Relaxed structures from a DFT study of Se on Si's site at the extrinsic stacking fault on (111) in Si (Fd-3m)

They can include metastable forms, forms that only their symmetry keeps from distorting, and reference structures, such as a clean host or a free molecule. Many lattices were held, and may come from another functional. Learned potentials proposed many of the starting structures, and made any amorphous part.

A periodic cell with the fault and a point defect at one site (1 Se and 239 Si atoms), relaxed in r2SCAN:
240
Lattice="11.54 -6.6626 0 0 13.3252 0 0 0 31.4439" pbc="T T T"
Si 5.769 -3.332 2.338
Si 9.616 -3.332 2.34
Si 0 -0.001 2.343
Si 3.846 -0.001 2.34
Si 7.693 -0.001 2.34
Si 1.923 3.33 2.34
Si 5.771 3.331 2.338
Si 9.616 3.331 2.34
Si 0 6.661 2.338
Si 3.846 6.662 2.34
Si 7.693 6.662 2.34
Si 1.923 9.993 2.34
Si 7.692 -4.442 3.122
Si 1.923 -1.111 3.127
Si 5.77 -1.111 3.124
Si 9.617 -1.111 3.124
Si 0 2.22 3.127
Si 3.848 2.221 3.122
Si 7.693 2.22 3.124
Si 1.923 5.551 3.124
Si 5.77 5.551 3.124
Si 9.616 5.551 3.127
Si 0 8.881 3.122
Si 3.846 8.883 3.124
Si 7.688 -4.44 5.476
Si 5.769 -1.112 5.479
Si 9.616 -1.112 5.479
Si -0.001 2.221 5.484
Si 3.851 2.223 5.475
Si 7.693 2.219 5.479
Si 9.615 5.55 5.484
Si 1.923 5.551 5.479
Si 5.769 5.551 5.479
Si 0 8.876 5.475
Si 3.846 8.882 5.479
Si 1.924 12.212 5.484
Si 7.692 -2.221 6.263
Si 1.925 1.11 6.26
Si 5.77 1.109 6.263
Si 9.615 1.108 6.263
Si -0.001 4.442 6.265
Si 3.847 4.441 6.263
Si 7.691 4.439 6.265
Si 1.924 7.77 6.263
Si 5.768 7.772 6.263
Si 9.614 7.773 6.26
Si 0 11.1 6.26
Si 3.848 11.102 6.265
Si 7.688 -2.219 8.617
Si 1.946 1.121 8.615
Si 5.774 1.11 8.618
Si 9.614 1.102 8.617
Si -0.001 4.443 8.619
Si 3.85 4.443 8.618
Si 7.689 4.437 8.619
Si 1.923 7.765 8.617
Si 5.763 7.772 8.617
Si 9.592 7.785 8.616
Si -0.001 11.074 8.616
Si 3.849 11.1 8.62
Si 11.539 6.66 9.243
Si 9.612 -3.324 9.402
Si 3.855 -0.004 9.402
Si 7.692 -0.002 9.407
Si 1.925 3.338 9.402
Si 5.767 3.328 9.407
Si 9.609 3.321 9.401
Si -0.001 6.663 9.407
Si 3.845 6.66 9.407
Si 7.682 6.658 9.401
Si 1.929 9.983 9.402
Si 5.771 9.991 9.407
Si 9.587 -3.313 11.752
Si 3.873 0.009 11.751
Si 7.693 -0.002 11.76
Si 11.537 -0.014 11.76
Si 1.947 3.346 11.751
Si 5.777 3.333 11.761
Si 9.612 3.297 11.75
Si 3.847 6.66 11.76
Si 7.664 6.672 11.751
Si 1.926 9.956 11.752
Si 5.759 9.995 11.761
Se -0.001 13.323 11.758
Si 5.774 -1.113 12.549
Si 1.925 5.554 12.549
Si 11.536 -4.25 12.607
Si 9.611 -1.106 12.552
Si 3.854 2.222 12.552
Si 7.69 2.212 12.552
Si 11.538 2.206 12.552
Si 5.763 5.55 12.551
Si 9.453 5.455 12.604
Si 3.85 8.873 12.552
Si 7.682 8.885 12.552
Si 2.087 12.112 12.606
Si 11.539 -4.43 14.939
Si 5.767 -1.113 14.92
Si 9.615 -1.115 14.921
Si 3.849 2.219 14.924
Si 7.695 2.216 14.921
Si 11.538 2.212 14.923
Si 1.923 5.546 14.92
Si 9.603 5.541 14.938
Si 5.77 5.55 14.921
Si 3.845 8.879 14.921
Si 7.688 8.881 14.924
Si 1.936 12.202 14.939
Si 9.608 -3.332 15.714
Si 3.852 0.001 15.714
Si 7.692 -0.004 15.708
Si 1.93 3.33 15.714
Si 5.774 3.33 15.707
Si 9.617 3.319 15.714
Si -0.001 6.653 15.708
Si 3.846 6.658 15.707
Si 7.686 6.664 15.714
Si 1.921 9.981 15.713
Si 5.764 9.992 15.708
Si 0 13.322 15.698
Si 9.614 -3.335 18.065
Si 3.849 -0.001 18.065
Si 7.694 -0.004 18.06
Si 1.927 3.328 18.065
Si 5.771 3.328 18.06
Si 9.619 3.325 18.065
Si 0.001 6.658 18.06
Si 3.847 6.659 18.06
Si 7.693 6.661 18.065
Si 1.923 9.988 18.065
Si 5.77 9.991 18.06
Si 0.001 13.322 18.061
Si 1.924 1.106 18.849
Si 0.001 4.438 18.848
Si 7.694 4.438 18.848
Si 5.768 7.77 18.85
Si 9.618 7.769 18.849
Si 0.001 11.101 18.849
Si 3.847 11.101 18.848
Si 7.692 -2.223 18.85
Si 5.773 1.108 18.85
Si 9.617 1.104 18.85
Si 3.85 4.44 18.851
Si 1.924 7.767 18.85
Si 7.694 -2.223 21.224
Si 1.925 1.107 21.222
Si 5.772 1.108 21.223
Si 9.618 1.106 21.223
Si 0.001 4.438 21.223
Si 3.849 4.439 21.224
Si 7.695 4.439 21.223
Si 1.925 7.769 21.223
Si 5.771 7.77 21.223
Si 9.618 7.77 21.222
Si 0.001 11.101 21.222
Si 3.848 11.101 21.222
Si 9.618 -3.334 22.011
Si 3.849 -0.003 22.011
Si 7.695 -0.003 22.013
Si 1.925 3.328 22.011
Si 5.772 3.328 22.012
Si 9.618 3.328 22.011
Si 0.002 6.659 22.012
Si 3.848 6.66 22.013
Si 7.695 6.66 22.011
Si 1.925 9.991 22.011
Si 5.771 9.991 22.012
Si 0.002 13.322 22.011
Si 9.618 -3.334 24.364
Si 3.848 -0.003 24.364
Si 7.695 -0.002 24.366
Si 1.924 3.329 24.364
Si 5.771 3.329 24.365
Si 9.618 3.329 24.364
Si 0.001 6.66 24.365
Si 3.848 6.66 24.366
Si 7.695 6.66 24.364
Si 1.925 9.992 24.364
Si 5.771 9.992 24.365
Si 0.002 13.323 24.364
Si 7.695 -4.444 25.148
Si 1.925 -1.113 25.148
Si 5.771 -1.113 25.149
Si 9.618 -1.113 25.149
Si 0.002 2.218 25.148
Si 3.848 2.219 25.149
Si 7.695 2.219 25.149
Si 1.925 5.55 25.149
Si 5.772 5.55 25.149
Si 9.619 5.55 25.148
Si 0.002 8.882 25.148
Si 3.848 8.881 25.149
Si 7.695 -4.443 27.504
Si 1.924 -1.112 27.503
Si 5.771 -1.112 27.504
Si 9.618 -1.112 27.504
Si 0.001 2.219 27.503
Si 3.847 2.219 27.504
Si 7.694 2.219 27.504
Si 1.924 5.551 27.504
Si 5.771 5.551 27.504
Si 9.618 5.551 27.503
Si 0.001 8.882 27.504
Si 3.848 8.882 27.504
Si 9.618 -5.554 28.288
Si 3.847 -2.222 28.288
Si 7.695 -2.222 28.288
Si 1.924 1.109 28.289
Si 5.771 1.109 28.289
Si 9.618 1.109 28.288
Si 0.001 4.44 28.288
Si 3.848 4.44 28.288
Si 7.695 4.441 28.288
Si 1.924 7.772 28.288
Si 5.771 7.772 28.288
Si 0.001 11.103 28.288
Si 9.617 -5.553 30.644
Si 3.847 -2.221 30.643
Si 7.694 -2.222 30.644
Si 1.923 1.109 30.644
Si 5.77 1.109 30.644
Si 9.617 1.11 30.644
Si 0 4.44 30.643
Si 3.847 4.441 30.644
Si 7.694 4.441 30.643
Si 1.924 7.772 30.644
Si 5.771 7.772 30.644
Si 0 11.104 30.644
Si 5.77 -3.332 31.427
Si 9.617 -3.332 31.429
Si 0 -0.001 31.431
Si 3.847 -0.001 31.429
Si 7.694 -0.001 31.429
Si 1.924 3.33 31.429
Si 5.771 3.331 31.427
Si 9.617 3.331 31.429
Si 0.001 6.661 31.427
Si 3.847 6.662 31.429
Si 7.694 6.662 31.429
Si 1.924 9.994 31.429

A periodic cell with the fault and a point defect at one site (1 Se and 239 Si atoms), relaxed in r2SCAN:
240
Lattice="11.54 -6.6626 0 0 13.3252 0 0 0 31.4439" pbc="T T T"
Si 9.611 -3.332 2.339
Si 3.848 -0.191 2.274
Si 7.702 -0.006 2.339
Si 11.534 0.003 2.336
Si 9.619 3.33 2.337
Si 1.763 3.425 2.276
Si 5.926 3.422 2.277
Si 3.846 6.673 2.339
Si 7.694 6.665 2.337
Si 11.53 6.657 2.338
Si 1.92 9.989 2.339
Si 5.77 9.987 2.336
Si 11.515 -4.457 3.134
Si 5.795 -1.128 3.134
Si 9.623 -1.115 3.125
Se 3.845 2.221 3.122
Si 7.716 2.205 3.134
Si 11.537 2.219 3.126
Si 9.608 5.547 3.125
Si 1.921 5.582 3.134
Si 5.768 5.58 3.134
Si 3.846 8.891 3.125
Si 7.691 8.882 3.126
Si 1.897 12.199 3.134
Si 11.53 -4.444 5.484
Si 5.772 -1.119 5.484
Si 9.613 -1.111 5.48
Si 7.699 2.22 5.484
Si 11.538 2.22 5.48
Si 1.917 5.559 5.484
Si 5.772 5.558 5.485
Si 9.615 5.551 5.48
Si 3.844 8.881 5.48
Si 7.692 8.882 5.48
Si 1.917 12.207 5.484
Si 3.844 2.22 5.663
Si 7.695 -2.226 6.268
Si 11.536 -2.222 6.266
Si 1.897 1.096 6.274
Si 5.79 1.096 6.273
Si 9.619 1.108 6.268
Si 7.692 4.441 6.267
Si 11.534 4.437 6.268
Si 3.844 4.468 6.273
Si 1.919 7.777 6.268
Si 5.769 7.777 6.268
Si 9.609 7.77 6.268
Si 3.844 11.101 6.266
Si 7.691 -2.224 8.623
Si 11.536 -2.221 8.62
Si 1.917 1.107 8.628
Si 5.77 1.107 8.627
Si 9.615 1.109 8.623
Si 3.843 4.444 8.627
Si 7.692 4.441 8.621
Si 11.536 4.439 8.623
Si 1.92 7.773 8.623
Si 5.767 7.773 8.623
Si 9.613 7.771 8.623
Si 3.844 11.101 8.62
Si 9.614 -3.333 9.405
Si 3.844 -0.003 9.401
Si 7.696 -0.005 9.41
Si 11.537 -0.001 9.405
Si 1.919 3.331 9.401
Si 5.768 3.331 9.401
Si 9.614 3.33 9.405
Si 3.843 6.668 9.41
Si 7.69 6.661 9.405
Si 11.531 6.658 9.411
Si 1.92 9.993 9.405
Si 5.767 9.993 9.405
Si 9.614 -3.333 11.758
Si 3.844 -0.002 11.756
Si 7.692 -0.002 11.761
Si 11.537 -0.001 11.758
Si 1.92 3.33 11.756
Si 5.767 3.33 11.756
Si 9.613 3.33 11.758
Si 3.844 6.664 11.762
Si 7.69 6.661 11.758
Si 11.535 6.66 11.762
Si 1.92 9.993 11.758
Si 5.767 9.993 11.758
Si 11.537 -4.443 12.545
Si 5.767 -1.112 12.545
Si 9.615 -1.112 12.548
Si 3.844 2.22 12.543
Si 7.69 2.22 12.545
Si 11.537 2.22 12.545
Si 1.921 5.551 12.545
Si 5.767 5.551 12.545
Si 9.613 5.55 12.548
Si 3.844 8.884 12.548
Si 7.691 8.882 12.545
Si 1.92 12.214 12.545
Si 11.538 -4.442 14.919
Si 5.768 -1.111 14.919
Si 9.616 -1.112 14.92
Si 3.845 2.22 14.918
Si 7.691 2.22 14.919
Si 11.538 2.22 14.919
Si 1.921 5.551 14.919
Si 5.768 5.551 14.919
Si 9.614 5.551 14.921
Si 3.845 8.884 14.921
Si 7.692 8.883 14.919
Si 1.922 12.214 14.919
Si 9.615 -3.333 15.707
Si 3.845 -0.001 15.706
Si 7.691 -0.001 15.706
Si 11.538 -0.001 15.707
Si 1.922 3.33 15.706
Si 5.768 3.33 15.706
Si 9.614 3.33 15.707
Si 3.845 6.662 15.706
Si 7.691 6.662 15.707
Si 11.538 6.662 15.706
Si 1.921 9.994 15.707
Si 5.768 9.993 15.707
Si 5.769 -3.331 18.058
Si 9.616 -3.332 18.058
Si -0.001 0 18.058
Si 3.846 0 18.057
Si 7.692 0 18.057
Si 1.923 3.331 18.057
Si 5.769 3.331 18.057
Si 9.616 3.331 18.058
Si 0 6.662 18.058
Si 3.846 6.662 18.058
Si 7.692 6.662 18.058
Si 1.922 9.994 18.058
Si 9.616 -5.553 18.845
Si 3.846 -2.221 18.845
Si 7.692 -2.221 18.845
Si 1.923 1.11 18.845
Si 5.769 1.11 18.844
Si 9.616 1.11 18.845
Si -0.001 4.441 18.845
Si 3.846 4.441 18.844
Si 7.692 4.441 18.845
Si 1.923 7.773 18.845
Si 5.769 7.773 18.845
Si -0.001 11.104 18.845
Si 9.616 -5.552 21.218
Si 3.846 -2.221 21.219
Si 7.693 -2.221 21.218
Si 1.923 1.11 21.218
Si 5.769 1.11 21.218
Si 9.616 1.11 21.218
Si 0 4.441 21.219
Si 3.846 4.441 21.218
Si 7.693 4.441 21.219
Si 1.923 7.772 21.218
Si 5.77 7.773 21.218
Si 0 11.104 21.218
Si 5.77 -3.332 22.006
Si 9.616 -3.332 22.006
Si 0 0 22.005
Si 3.847 0 22.007
Si 7.693 0 22.004
Si 1.923 3.331 22.007
Si 5.77 3.331 22.007
Si 9.617 3.331 22.006
Si 0 6.663 22.006
Si 3.847 6.662 22.004
Si 7.693 6.663 22.006
Si 1.923 9.993 22.006
Si 5.77 -3.332 24.36
Si 9.616 -3.332 24.359
Si 0.001 0 24.357
Si 3.846 0 24.36
Si 7.692 0 24.357
Si 1.923 3.331 24.36
Si 5.77 3.331 24.36
Si 9.617 3.331 24.359
Si -0.001 6.662 24.36
Si 3.846 6.66 24.357
Si 7.693 6.662 24.36
Si 1.923 9.993 24.36
Si 7.693 -4.442 25.144
Si 1.923 -1.111 25.143
Si 5.77 -1.111 25.143
Si 9.614 -1.11 25.141
Si 0 2.22 25.143
Si 3.847 2.221 25.144
Si 7.694 2.22 25.143
Si 1.923 5.552 25.143
Si 5.77 5.552 25.143
Si 9.619 5.553 25.141
Si 0 8.883 25.144
Si 3.846 8.88 25.14
Si 7.693 -4.442 27.5
Si 11.538 -4.442 27.497
Si 5.77 -1.113 27.497
Si 9.613 -1.11 27.494
Si 3.846 2.22 27.501
Si 7.695 2.22 27.497
Si 1.922 5.553 27.497
Si 5.771 5.553 27.497
Si 9.619 5.553 27.495
Si 0 8.883 27.5
Si 3.846 8.879 27.494
Si 1.923 12.212 27.497
Si 9.616 -5.553 28.284
Si 7.694 -2.221 28.284
Si 11.536 -2.219 28.275
Si 1.922 1.109 28.281
Si 5.772 1.109 28.28
Si 9.617 1.109 28.284
Si 3.847 4.443 28.28
Si 7.697 4.443 28.276
Si 1.924 7.773 28.284
Si 5.769 7.773 28.284
Si 0 11.104 28.284
Si 3.847 11.099 28.275
Si 7.695 -2.224 30.64
Si 11.534 -2.22 30.633
Si 1.919 1.107 30.635
Si 5.773 1.107 30.634
Si 9.619 1.108 30.64
Si 3.846 4.445 30.634
Si 7.697 4.443 30.634
Si 11.537 4.439 30.64
Si 1.922 7.775 30.64
Si 5.769 7.775 30.64
Si 9.613 7.771 30.64
Si 3.845 11.098 30.633
Si 5.77 -3.329 31.426
Si 9.619 -3.335 31.428
Si 3.846 -0.003 31.397
Si 7.696 -0.003 31.426
Si 1.921 3.331 31.398
Si 5.77 3.331 31.397
Si 9.613 3.328 31.427
Si 0.002 6.66 31.426
Si 3.846 6.666 31.426
Si 7.689 6.661 31.427
Si 11.536 6.66 31.426
Si 1.922 9.996 31.428

A periodic cell with the fault and a point defect at one site (1 Se and 239 Si atoms), relaxed in r2SCAN:
240
Lattice="11.54 -6.6626 0 0 13.3252 0 0 0 31.4439" pbc="T T T"
Si 5.77 -3.332 2.341
Si 9.614 -3.325 2.344
Si 3.856 -0.001 2.345
Si 7.695 -0.001 2.34
Si 1.929 3.337 2.345
Si 5.772 3.331 2.34
Si 9.614 3.324 2.345
Si 0.001 6.66 2.34
Si 3.849 6.661 2.34
Si 7.687 6.661 2.345
Si 1.929 9.985 2.345
Si 0.002 -0.001 2.525
Si 7.693 -4.442 3.127
Si 1.949 -1.126 3.133
Si 5.777 -1.113 3.128
Si 9.617 -1.106 3.128
Si 0.001 2.247 3.133
Si 3.85 2.221 3.127
Si 7.691 2.216 3.128
Si 5.767 5.549 3.128
Si 9.595 5.537 3.134
Si 1.926 5.556 3.128
Si 0.001 8.88 3.126
Si 3.852 8.878 3.128
Si 7.693 -4.442 5.481
Si 1.927 -1.114 5.487
Si 5.772 -1.112 5.483
Si 9.617 -1.111 5.483
Si 0 2.223 5.487
Si 3.849 2.22 5.481
Si 7.693 2.219 5.483
Si 9.614 5.549 5.487
Si 1.925 5.552 5.483
Si 5.77 5.55 5.483
Si 0.001 8.88 5.48
Si 3.848 8.881 5.483
Si 9.616 -5.553 6.262
Si 7.694 -2.222 6.266
Si 1.925 1.11 6.261
Si 5.771 1.109 6.265
Si 9.618 1.109 6.265
Si 0 4.447 6.271
Si 3.848 4.44 6.265
Si 7.689 4.437 6.272
Si 1.924 7.772 6.265
Si 5.771 7.772 6.265
Si 0.001 11.101 6.261
Si 3.853 11.099 6.271
Si 9.617 -5.553 8.618
Si 3.849 -2.223 8.624
Si 7.694 -2.222 8.621
Si 1.924 1.109 8.618
Si 5.77 1.109 8.62
Si 9.617 1.109 8.62
Si 0 4.443 8.624
Si 3.847 4.44 8.62
Si 7.692 4.439 8.624
Si 1.924 7.772 8.62
Si 5.771 7.772 8.62
Si 0 11.103 8.618
Si 5.772 -3.333 9.406
Si 9.617 -3.332 9.404
Si 0.001 -0.001 9.401
Si 3.847 -0.001 9.404
Si 7.694 -0.001 9.404
Si 1.924 3.33 9.404
Si 5.769 3.329 9.407
Si 9.617 3.33 9.404
Si 0.001 6.663 9.406
Si 3.847 6.661 9.404
Si 7.694 6.661 9.404
Si 1.924 9.993 9.404
Si 5.771 -3.333 11.759
Si 9.617 -3.333 11.757
Si 0.001 -0.001 11.755
Si 3.847 -0.001 11.757
Si 7.694 -0.001 11.757
Si 1.924 3.33 11.757
Si 5.769 3.33 11.759
Si 9.618 3.331 11.757
Si 0 6.662 11.759
Si 3.847 6.661 11.757
Si 7.694 6.662 11.757
Si 1.923 9.993 11.757
Si 7.694 -4.443 12.546
Si 1.924 -1.111 12.544
Si 5.771 -1.111 12.544
Si 9.617 -1.112 12.544
Si 0.001 2.219 12.544
Si 3.847 2.219 12.546
Si 7.694 2.22 12.544
Si 1.924 5.551 12.544
Si 5.771 5.551 12.544
Si 9.618 5.551 12.544
Si 0.001 8.883 12.546
Si 3.847 8.883 12.544
Si 7.694 -4.443 14.919
Si 1.924 -1.111 14.918
Si 5.771 -1.111 14.918
Si 9.618 -1.111 14.918
Si 0.001 2.22 14.918
Si 3.848 2.22 14.918
Si 7.695 2.22 14.918
Si 1.924 5.551 14.918
Si 5.771 5.552 14.918
Si 9.618 5.552 14.918
Si 0.001 8.883 14.918
Si 3.848 8.883 14.918
Si 5.771 -3.332 15.705
Si 9.618 -3.332 15.705
Si 0.001 -0.001 15.706
Si 3.847 -0.001 15.705
Si 7.694 -0.001 15.705
Si 1.924 3.33 15.705
Si 5.771 3.331 15.705
Si 9.618 3.331 15.705
Si 0.001 6.662 15.705
Si 3.848 6.662 15.705
Si 7.695 6.662 15.705
Si 1.924 9.993 15.705
Si 5.772 -3.332 18.057
Si 9.618 -3.332 18.056
Si 0.002 0 18.057
Si 3.849 0 18.056
Si 7.696 -0.001 18.056
Si 1.926 3.331 18.056
Si 5.773 3.331 18.056
Si 9.619 3.331 18.056
Si 0.002 6.662 18.056
Si 3.849 6.662 18.056
Si 7.695 6.663 18.057
Si 1.925 9.993 18.056
Si 9.619 -5.552 18.844
Si 3.848 -2.221 18.843
Si 7.695 -2.221 18.844
Si 1.925 1.11 18.844
Si 5.772 1.11 18.843
Si 9.619 1.11 18.843
Si 0.002 4.44 18.842
Si 3.849 4.441 18.843
Si 7.696 4.441 18.842
Si 1.926 7.772 18.844
Si 5.772 7.773 18.844
Si 0.002 11.104 18.844
Si 9.619 -5.552 21.218
Si 3.848 -2.22 21.215
Si 7.695 -2.221 21.217
Si 1.926 1.11 21.218
Si 5.773 1.11 21.217
Si 9.619 1.11 21.217
Si 0.003 4.439 21.215
Si 3.85 4.441 21.217
Si 7.697 4.442 21.215
Si 1.926 7.772 21.217
Si 5.772 7.773 21.217
Si 0.003 11.104 21.218
Si 5.771 -3.331 22.003
Si 9.619 -3.331 22.005
Si 0.003 0 22.006
Si 3.85 0 22.005
Si 7.696 0 22.006
Si 1.927 3.331 22.005
Si 5.775 3.332 22.003
Si 9.619 3.331 22.005
Si 0.003 6.66 22.002
Si 3.85 6.662 22.006
Si 7.696 6.662 22.005
Si 1.926 9.993 22.005
Si 5.77 -3.331 24.355
Si 9.618 -3.33 24.358
Si 0.003 -0.001 24.361
Si 3.851 0 24.358
Si 7.696 -0.001 24.36
Si 1.927 3.332 24.358
Si 5.776 3.332 24.355
Si 9.619 3.329 24.358
Si 0.003 6.659 24.354
Si 3.85 6.662 24.36
Si 7.694 6.663 24.358
Si 1.927 9.992 24.358
Si 7.693 -4.44 25.136
Si 1.928 -1.112 25.14
Si 5.773 -1.112 25.144
Si 9.62 -1.11 25.144
Si 0.003 2.222 25.14
Si 3.853 2.222 25.136
Si 7.696 2.221 25.144
Si 1.926 5.552 25.143
Si 5.773 5.551 25.144
Si 9.618 5.551 25.141
Si 0.003 8.879 25.136
Si 3.85 8.883 25.144
Si 7.691 -4.44 27.494
Si 1.93 -1.113 27.494
Si 5.776 -1.113 27.499
Si 9.619 -1.108 27.5
Si 0.003 2.225 27.494
Si 3.854 2.223 27.494
Si 7.694 2.218 27.5
Si 9.616 5.549 27.495
Si 1.926 5.555 27.499
Si 5.77 5.55 27.5
Si 0.003 8.877 27.494
Si 3.852 8.881 27.5
Si 9.618 -5.552 28.258
Si 3.853 -2.224 28.285
Si 7.7 -2.223 28.286
Si 1.927 1.11 28.258
Si 5.771 1.107 28.287
Si 9.619 1.113 28.288
Si 0.003 4.445 28.285
Si 3.846 4.44 28.286
Si 7.693 4.439 28.285
Si 1.927 7.776 28.286
Si 5.776 7.77 28.288
Si 0.003 11.102 28.258
Si 9.459 -5.458 30.58
Si 3.859 -2.227 30.642
Si 7.691 -2.217 30.64
Si 5.777 1.109 30.641
Si 9.618 1.106 30.642
Si 2.083 1.2 30.581
Si 3.851 4.445 30.64
Si 7.687 4.436 30.641
Si 0.003 4.452 30.642
Si 1.928 7.766 30.64
Si 5.769 7.773 30.643
Si 0.005 10.917 30.58
Si 5.78 -3.336 31.43
Si 9.618 -3.301 31.438
Se 0.004 0 31.426
Si 3.874 -0.016 31.439
Si 7.695 -0.002 31.431
Si 5.765 3.326 31.429
Si 9.594 3.317 31.438
Si 1.925 3.359 31.439
Si 7.672 6.647 31.438
Si 0.004 6.67 31.429
Si 3.849 6.661 31.431
Si 1.952 9.976 31.438
